Relaxed structures: I4/mmm TiAl3(101) on Pnma PtSi(100)

5 cells of TiAl3(101) on 4 of PtSi(100), with [1-3-1] along [010]; the film is strained by −1.8% and −2.5% in the plane and +1.2% along its normal. The learned potential PET-MAD placed the film on the substrate, for up to three pairs of terminations. DFT then relaxed up to 6 Å on each side of the interface, with the rest of the substrate held and the rest of the film rigid, and the same atoms of each slab alone.

The interface (60 Al, 40 Pt, 40 Si and 20 Ti atoms), relaxed in r2SCAN+rVV10:
160
Lattice="7.2123 0 0 0 11.8633 0 0 0 40.32" pbc="T T F"
Si 0.893 0.511 6.603
Si 4.499 0.511 6.603
Si 0.893 6.442 6.603
Si 4.499 6.442 6.603
Pt 2.695 1.81 7.419
Pt 6.301 1.81 7.419
Pt 2.695 7.742 7.419
Pt 6.301 7.742 7.419
Pt 0.895 4.213 7.526
Pt 4.501 4.213 7.526
Pt 0.895 10.145 7.526
Pt 4.501 10.145 7.526
Si 2.699 5.472 8.367
Si 6.306 5.472 8.367
Si 2.699 11.403 8.367
Si 6.306 11.403 8.367
Si 0.897 2.467 9.2
Si 4.503 2.467 9.2
Si 0.897 8.399 9.2
Si 4.503 8.399 9.2
Pt 2.699 1.109 10.256
Pt 6.305 1.109 10.256
Pt 0.894 4.755 10.345
Pt 4.5 4.755 10.345
Pt 2.699 7.041 10.256
Pt 6.305 7.041 10.256
Pt 0.894 10.687 10.345
Pt 4.5 10.687 10.345
Si 2.699 3.408 11.22
Si 6.305 3.408 11.22
Si 2.699 9.34 11.22
Si 6.305 9.34 11.22
Si 0.901 0.491 12.086
Si 4.508 0.491 12.086
Si 0.901 6.422 12.086
Si 4.508 6.422 12.086
Pt 2.705 1.819 13.052
Pt 6.311 1.819 13.052
Pt 0.901 4.113 13.109
Pt 4.508 4.113 13.109
Pt 2.705 7.751 13.052
Pt 6.311 7.751 13.052
Pt 0.901 10.044 13.109
Pt 4.508 10.044 13.109
Si 2.705 5.441 14.076
Si 6.311 5.441 14.076
Si 2.705 11.373 14.076
Si 6.311 11.373 14.076
Si 0.866 2.462 14.889
Si 4.511 2.463 14.896
Si 0.892 8.45 14.903
Si 4.483 8.451 14.891
Pt 2.677 1.161 15.822
Pt 0.846 4.787 15.848
Pt 2.677 7.104 15.85
Pt 6.281 7.112 15.787
Pt 6.303 1.142 15.884
Pt 4.478 4.795 15.862
Pt 4.521 10.761 15.945
Pt 0.886 10.734 15.957
Si 2.659 3.448 16.81
Si 2.779 9.374 16.847
Si 6.244 3.384 16.934
Si 6.299 9.421 16.858
Si 0.903 6.426 17.639
Si 4.414 6.361 17.732
Si 0.855 0.547 17.817
Si 4.641 0.481 17.84
Pt 6.271 7.683 18.518
Pt 2.749 1.829 18.575
Pt 0.839 4.063 18.588
Pt 4.371 4.088 18.623
Pt 2.688 7.663 18.68
Pt 1.565 10.304 18.706
Pt 4.55 10.039 18.823
Pt 6.341 1.792 18.854
Si 6.238 5.388 19.361
Si 2.398 5.453 19.664
Si 6.851 9.703 19.764
Si 3.143 11.753 19.96
Al 5.644 0 20.532
Al 1.276 2.425 20.578
Al 2.735 9.256 20.71
Al 0.042 7.174 20.827
Al 4.334 4.722 20.994
Ti 3.953 1.999 21.331
Ti 1.021 11.446 21.424
Ti 7 4.5 21.536
Ti 5.373 9.137 21.58
Ti 2.589 6.785 21.696
Al 6.628 1.739 22.36
Al 3.704 11.209 22.43
Al 2.318 4.044 22.485
Al 0.866 8.885 22.533
Al 5.26 6.518 22.553
Al 2.048 1.413 23.241
Al 5.005 3.731 23.334
Al 6.382 10.953 23.299
Al 0.668 6.16 23.417
Al 3.544 8.546 23.376
Al 4.692 1.147 24.167
Al 0.393 3.5 24.223
Al 3.305 5.846 24.25
Al 1.821 10.662 24.226
Al 6.174 8.284 24.274
Ti 0.132 0.855 25.076
Ti 3.026 3.193 25.098
Ti 5.924 5.576 25.117
Ti 1.601 7.971 25.107
Ti 4.473 10.357 25.088
Al 2.783 0.56 25.973
Al 5.663 2.914 25.986
Al 1.349 5.285 26.008
Al 4.227 7.665 26.002
Al 7.112 10.058 25.994
Al 5.426 0.262 26.874
Al 1.099 2.634 26.874
Al 3.984 5.007 26.874
Al 6.869 7.38 26.874
Al 2.541 9.752 26.874
Al 3.744 2.338 27.759
Al 6.629 4.711 27.759
Al 2.301 7.084 27.759
Al 5.186 9.456 27.759
Al 0.859 11.829 27.759
Ti 6.386 2.042 28.636
Ti 2.059 4.415 28.636
Ti 4.944 6.788 28.636
Ti 0.617 9.16 28.636
Ti 3.502 11.533 28.636
Al 1.811 1.751 29.507
Al 4.696 4.124 29.507
Al 0.369 6.497 29.507
Al 3.253 8.869 29.507
Al 6.138 11.242 29.507
Al 4.453 1.46 30.383
Al 0.125 3.833 30.383
Al 3.01 6.206 30.383
Al 5.895 8.578 30.383
Al 1.568 10.951 30.383
Al 7.09 1.173 31.247
Al 2.762 3.546 31.247
Al 5.647 5.919 31.247
Al 1.32 8.291 31.247
Al 4.205 10.664 31.247
Ti 2.522 0.876 32.152
Ti 5.406 3.248 32.152
Ti 1.079 5.621 32.152
Ti 3.964 7.994 32.152
Ti 6.849 10.366 32.152
Al 5.1 0.656 33.025
Al 0.772 3.029 33.025
Al 3.657 5.402 33.025
Al 6.542 7.774 33.025
Al 2.215 10.147 33.025
Al 0.402 0.525 33.778
Al 3.287 2.897 33.778
Al 6.172 5.27 33.778
Al 1.845 7.643 33.778
Al 4.73 10.015 33.778

The strained slab of I4/mmm TiAl3(101) alone (60 Al and 20 Ti atoms), relaxed in r2SCAN+rVV10:
80
Lattice="7.2123 0 0 0 11.8633 0 0 0 26.88" pbc="T T F"
Al 1.39 2.277 6.884
Al 4.278 4.65 6.884
Al 7.162 7.024 6.884
Al 2.833 9.394 6.884
Al 5.721 11.77 6.884
Ti 4.006 2.027 7.668
Ti 6.893 4.402 7.668
Ti 2.564 6.773 7.669
Ti 5.449 9.146 7.668
Ti 1.123 11.519 7.669
Al 6.652 1.711 8.586
Al 2.326 4.083 8.585
Al 5.21 6.456 8.585
Al 0.883 8.829 8.586
Al 3.768 11.201 8.585
Al 2.087 1.424 9.475
Al 4.972 3.797 9.474
Al 0.645 6.17 9.475
Al 3.53 8.542 9.474
Al 6.415 10.915 9.474
Al 4.727 1.128 10.375
Al 0.4 3.501 10.375
Al 3.285 5.873 10.375
Al 6.17 8.246 10.375
Al 1.843 10.619 10.375
Ti 0.158 0.834 11.266
Ti 3.043 3.206 11.266
Ti 5.928 5.579 11.266
Ti 1.601 7.952 11.266
Ti 4.486 10.324 11.266
Al 2.797 0.538 12.149
Al 5.682 2.91 12.149
Al 1.355 5.283 12.149
Al 4.239 7.656 12.149
Al 7.124 10.028 12.149
Al 5.436 0.248 13.038
Al 1.109 2.621 13.038
Al 3.994 4.994 13.038
Al 6.879 7.366 13.038
Al 2.551 9.739 13.038
Al 3.754 2.325 13.922
Al 6.639 4.698 13.922
Al 2.311 7.07 13.922
Al 5.196 9.443 13.922
Al 0.869 11.816 13.922
Ti 6.396 2.029 14.8
Ti 2.069 4.402 14.8
Ti 4.954 6.775 14.8
Ti 0.627 9.147 14.8
Ti 3.511 11.52 14.8
Al 1.821 1.738 15.671
Al 4.706 4.111 15.671
Al 0.379 6.483 15.671
Al 3.263 8.856 15.671
Al 6.148 11.229 15.671
Al 4.463 1.447 16.546
Al 0.135 3.82 16.546
Al 3.02 6.192 16.546
Al 5.905 8.565 16.546
Al 1.578 10.938 16.546
Al 7.1 1.16 17.411
Al 2.772 3.533 17.411
Al 5.657 5.905 17.411
Al 1.33 8.278 17.411
Al 4.215 10.651 17.411
Ti 2.531 0.862 18.316
Ti 5.416 3.235 18.316
Ti 1.089 5.608 18.316
Ti 3.974 7.98 18.316
Ti 6.859 10.353 18.316
Al 5.109 0.643 19.189
Al 0.782 3.015 19.189
Al 3.667 5.388 19.189
Al 6.552 7.761 19.189
Al 2.225 10.134 19.189
Al 0.412 0.511 19.941
Al 3.297 2.884 19.941
Al 6.182 5.257 19.941
Al 1.855 7.629 19.941
Al 4.74 10.002 19.941

The interface (60 Al, 40 Pt, 40 Si and 20 Ti atoms), relaxed in r2SCAN+rVV10:
160
Lattice="7.2123 0 0 0 11.8633 0 0 0 40.32" pbc="T T F"
Si 0.893 0.511 6.511
Si 4.499 0.511 6.511
Si 0.893 6.442 6.511
Si 4.499 6.442 6.511
Pt 2.695 1.81 7.326
Pt 6.301 1.81 7.326
Pt 2.695 7.742 7.326
Pt 6.301 7.742 7.326
Pt 0.895 4.213 7.433
Pt 4.501 4.213 7.433
Pt 0.895 10.145 7.433
Pt 4.501 10.145 7.433
Si 2.699 5.472 8.275
Si 6.306 5.472 8.275
Si 2.699 11.403 8.275
Si 6.306 11.403 8.275
Si 0.897 2.467 9.107
Si 4.503 2.467 9.107
Si 0.897 8.399 9.107
Si 4.503 8.399 9.107
Pt 2.699 1.109 10.164
Pt 6.305 1.109 10.164
Pt 2.699 7.041 10.164
Pt 6.305 7.041 10.164
Pt 0.894 4.755 10.252
Pt 4.5 4.755 10.252
Pt 0.894 10.687 10.252
Pt 4.5 10.687 10.252
Si 2.699 3.408 11.127
Si 6.305 3.408 11.127
Si 2.699 9.34 11.127
Si 6.305 9.34 11.127
Si 0.901 0.491 11.994
Si 4.508 0.491 11.994
Si 0.901 6.422 11.994
Si 4.508 6.422 11.994
Pt 2.705 1.819 12.96
Pt 6.311 1.819 12.96
Pt 0.901 4.113 13.017
Pt 4.508 4.113 13.017
Pt 2.705 7.751 12.96
Pt 6.311 7.751 12.96
Pt 0.901 10.044 13.017
Pt 4.508 10.044 13.017
Si 2.705 5.441 13.983
Si 6.311 5.441 13.983
Si 2.705 11.373 13.983
Si 6.311 11.373 13.983
Si 0.884 2.487 14.806
Si 4.512 2.499 14.824
Si 4.499 8.406 14.81
Si 0.913 8.455 14.817
Pt 2.686 1.163 15.715
Pt 0.901 4.821 15.714
Pt 2.663 7.105 15.741
Pt 6.34 7.113 15.693
Pt 6.313 1.163 15.769
Pt 4.503 4.82 15.835
Pt 4.527 10.746 15.792
Pt 0.878 10.721 15.864
Si 2.705 3.487 16.701
Si 6.293 3.467 16.765
Si 2.776 9.348 16.768
Si 6.298 9.359 16.791
Si 0.932 6.51 17.594
Si 4.574 0.441 17.67
Si 0.874 0.5 17.777
Si 4.476 5.833 17.949
Pt 2.773 1.861 18.417
Pt 0.872 4.212 18.417
Pt 6.142 7.534 18.43
Pt 6.267 1.842 18.587
Pt 2.87 7.622 18.598
Pt 4.554 10.014 18.606
Pt 1.383 10.147 18.587
Pt 4.465 3.923 19.616
Si 2.497 5.525 19.638
Si 6.438 5.3 19.755
Si 3.076 11.537 19.815
Si 6.569 9.401 19.893
Al 0.878 2.499 20.145
Al 5.755 11.762 20.354
Al 4.713 7.145 20.543
Al 1.782 9.034 20.697
Al 3.274 2.02 20.863
Al 5.816 2.352 21.46
Al 4.328 9.562 21.501
Al 0.065 6.971 21.567
Al 1.338 11.787 21.713
Al 2.833 4.447 21.761
Ti 5.503 4.966 22.307
Ti 2.653 7.155 22.273
Ti 6.876 9.682 22.374
Ti 3.997 0.131 22.479
Ti 1.196 2.454 22.661
Al 6.606 0.504 23.335
Al 5.266 7.588 23.261
Al 2.352 9.908 23.305
Al 3.879 2.765 23.42
Al 0.892 5.178 23.364
Al 6.434 3.18 24.227
Al 3.608 5.496 24.191
Al 0.724 7.858 24.176
Al 5.003 10.242 24.212
Al 2.138 0.688 24.291
Al 1.911 3.418 25.128
Al 6.208 5.817 25.094
Al 3.34 8.136 25.081
Al 0.43 10.52 25.095
Al 4.769 1.02 25.156
Ti 0.193 1.346 25.984
Ti 4.536 3.718 26.017
Ti 1.655 6.082 25.985
Ti 5.974 8.451 25.966
Ti 3.088 10.789 26.001
Al 2.841 1.623 26.877
Al 7.168 3.996 26.877
Al 4.283 6.369 26.877
Al 1.399 8.741 26.877
Al 5.726 11.114 26.877
Al 5.491 1.924 27.768
Al 2.606 4.297 27.768
Al 6.933 6.669 27.768
Al 4.048 9.042 27.768
Al 1.163 11.415 27.768
Al 0.923 2.22 28.652
Al 5.251 4.592 28.652
Al 2.366 6.965 28.652
Al 6.693 9.338 28.652
Al 3.808 11.71 28.652
Ti 6.444 0.137 29.511
Ti 3.559 2.51 29.511
Ti 0.674 4.883 29.511
Ti 5.002 7.255 29.511
Ti 2.117 9.628 29.511
Al 1.872 0.431 30.401
Al 6.199 2.804 30.401
Al 3.314 5.177 30.401
Al 0.43 7.549 30.401
Al 4.757 9.922 30.401
Al 4.524 0.735 31.274
Al 1.639 3.108 31.274
Al 5.966 5.48 31.274
Al 3.081 7.853 31.274
Al 0.196 10.226 31.274
Al 7.169 1.03 32.192
Al 4.284 3.403 32.192
Al 1.399 5.776 32.192
Al 5.727 8.148 32.192
Al 2.842 10.521 32.192
Ti 2.587 1.317 33.054
Ti 6.915 3.69 33.054
Ti 4.03 6.063 33.054
Ti 1.145 8.435 33.054
Ti 5.472 10.808 33.054
Al 5.192 1.558 33.876
Al 2.307 3.93 33.876
Al 6.635 6.303 33.876
Al 3.75 8.675 33.876
Al 0.865 11.048 33.876

The strained slab of I4/mmm TiAl3(101) alone (60 Al and 20 Ti atoms), relaxed in r2SCAN+rVV10:
80
Lattice="7.2123 0 0 0 11.8633 0 0 0 26.88" pbc="T T F"
Al 3.353 2.233 6.893
Al 0.468 4.606 6.893
Al 4.796 6.978 6.893
Al 1.911 9.351 6.893
Al 6.238 11.724 6.893
Al 5.851 2.337 7.625
Al 2.966 4.709 7.625
Al 0.081 7.082 7.624
Al 4.409 9.455 7.625
Al 1.524 11.827 7.625
Ti 4.101 0.187 8.502
Ti 1.216 2.56 8.502
Ti 5.544 4.932 8.502
Ti 2.659 7.305 8.502
Ti 6.986 9.678 8.502
Al 6.749 0.491 9.433
Al 3.864 2.863 9.433
Al 0.979 5.236 9.433
Al 5.306 7.609 9.433
Al 2.421 9.981 9.433
Al 2.182 0.784 10.287
Al 6.509 3.157 10.287
Al 3.624 5.529 10.287
Al 0.739 7.902 10.287
Al 5.067 10.275 10.287
Al 4.809 1.062 11.178
Al 1.924 3.435 11.178
Al 6.252 5.807 11.178
Al 3.367 8.18 11.178
Al 0.482 10.553 11.178
Ti 0.241 1.359 12.06
Ti 4.568 3.732 12.06
Ti 1.683 6.105 12.06
Ti 6.011 8.477 12.06
Ti 3.126 10.85 12.06
Al 2.879 1.652 12.946
Al 7.207 4.024 12.946
Al 4.322 6.397 12.946
Al 1.437 8.77 12.946
Al 5.764 11.142 12.946
Al 5.529 1.952 13.836
Al 2.644 4.325 13.836
Al 6.971 6.697 13.836
Al 4.086 9.07 13.836
Al 1.202 11.443 13.836
Al 0.962 2.248 14.721
Al 5.289 4.621 14.721
Al 2.404 6.993 14.721
Al 6.731 9.366 14.721
Al 3.846 11.739 14.721
Ti 6.483 0.166 15.58
Ti 3.598 2.538 15.58
Ti 0.713 4.911 15.58
Ti 5.04 7.284 15.58
Ti 2.155 9.656 15.58
Al 1.91 0.46 16.469
Al 6.238 2.832 16.469
Al 3.353 5.205 16.469
Al 0.468 7.578 16.469
Al 4.795 9.95 16.469
Al 4.562 0.763 17.343
Al 1.677 3.136 17.343
Al 6.004 5.508 17.343
Al 3.119 7.881 17.343
Al 0.234 10.254 17.343
Al 7.207 1.058 18.261
Al 4.323 3.431 18.261
Al 1.438 5.804 18.261
Al 5.765 8.176 18.261
Al 2.88 10.549 18.261
Ti 2.626 1.346 19.123
Ti 6.953 3.718 19.123
Ti 4.068 6.091 19.123
Ti 1.183 8.464 19.123
Ti 5.511 10.836 19.123
Al 5.23 1.586 19.944
Al 2.345 3.958 19.944
Al 6.673 6.331 19.944
Al 3.788 8.704 19.944
Al 0.903 11.076 19.944
